Relaxed surfaces of Li13Zn11N12 (P3m1)

Miller indices refer to the conventional cell with roughly a = 6.9 Å, c = 8.4 Å. A slab's termination, or an adsorbate's site, needn't be the most stable one. Unless it was free, the lattice is the bulk crystal's, which may come from another functional.

A (0001) slab (26 Li, 24 N and 22 Zn atoms), relaxed in r2SCAN with the first 31 atoms held:
72
Lattice="6.8595 0 0 -3.4298 5.9405 0 0 0 29.5241" pbc="T T F"
Zn 0 1.99 11.312
Zn 3.43 1.98 11.348
Zn -1.706 4.945 11.312
Zn 1.706 4.945 11.312
Li 0 3.96 12.688
Li 1.648 0.951 12.756
Li 5.212 0.951 12.756
Li 3.43 4.038 12.756
N 0 2.005 13.38
N 3.43 1.98 13.413
N -1.693 4.938 13.38
N 1.693 4.938 13.38
Li 0 0 14.088
Zn -1.692 2.984 14.076
Zn 1.692 2.984 14.076
Zn 0 5.914 14.076
Li 0 1.897 15.436
Li -1.787 4.992 15.436
Li 1.787 4.992 15.436
Li 3.43 1.98 15.482
N 0 0 16.245
N 3.43 0.005 16.191
N 1.719 2.968 16.191
N 5.14 2.968 16.191
Zn 0 3.96 16.842
Zn 1.7 0.981 16.901
Zn 5.16 0.981 16.901
Zn 3.43 3.978 16.901
Li 3.43 0.002 18.296
Li 1.716 2.969 18.296
Li 5.143 2.969 18.296
Li 0 1.978 6.983
Li 3.43 1.98 6.981
Li -1.717 4.952 6.983
Li 1.717 4.952 6.983
N 0 0 7.817
N 3.43 0.002 7.808
N 1.716 2.969 7.808
N 5.143 2.969 7.808
Zn 1.715 0.99 8.451
Zn 5.145 0.99 8.451
Zn 0 3.96 8.451
Zn 3.43 3.961 8.451
Li 0 0 9.891
Li 3.43 0.011 9.882
Li 1.724 2.965 9.882
Li 5.135 2.965 9.882
N 1.717 0.991 10.614
N 5.143 0.991 10.614
N 0 3.96 10.585
N 3.43 3.958 10.614
Li 0 0 18.322
N 1.72 0.993 19.037
N 5.139 0.993 19.037
N 0 3.96 18.974
N 3.43 3.954 19.037
Zn 0 1.995 19.693
Zn -1.702 4.943 19.693
Zn 1.702 4.943 19.693
Zn 3.43 1.98 19.787
Li 0 3.96 21.068
Li 1.543 0.891 21.177
Li 5.317 0.891 21.177
Li 3.43 4.159 21.177
N 0 2.008 21.827
N -1.691 4.937 21.827
N 1.691 4.937 21.827
N 3.43 1.98 21.903
Zn -1.7 2.979 22.313
Zn 1.7 2.979 22.313
Zn 0 5.924 22.313
Li 0 0 22.678
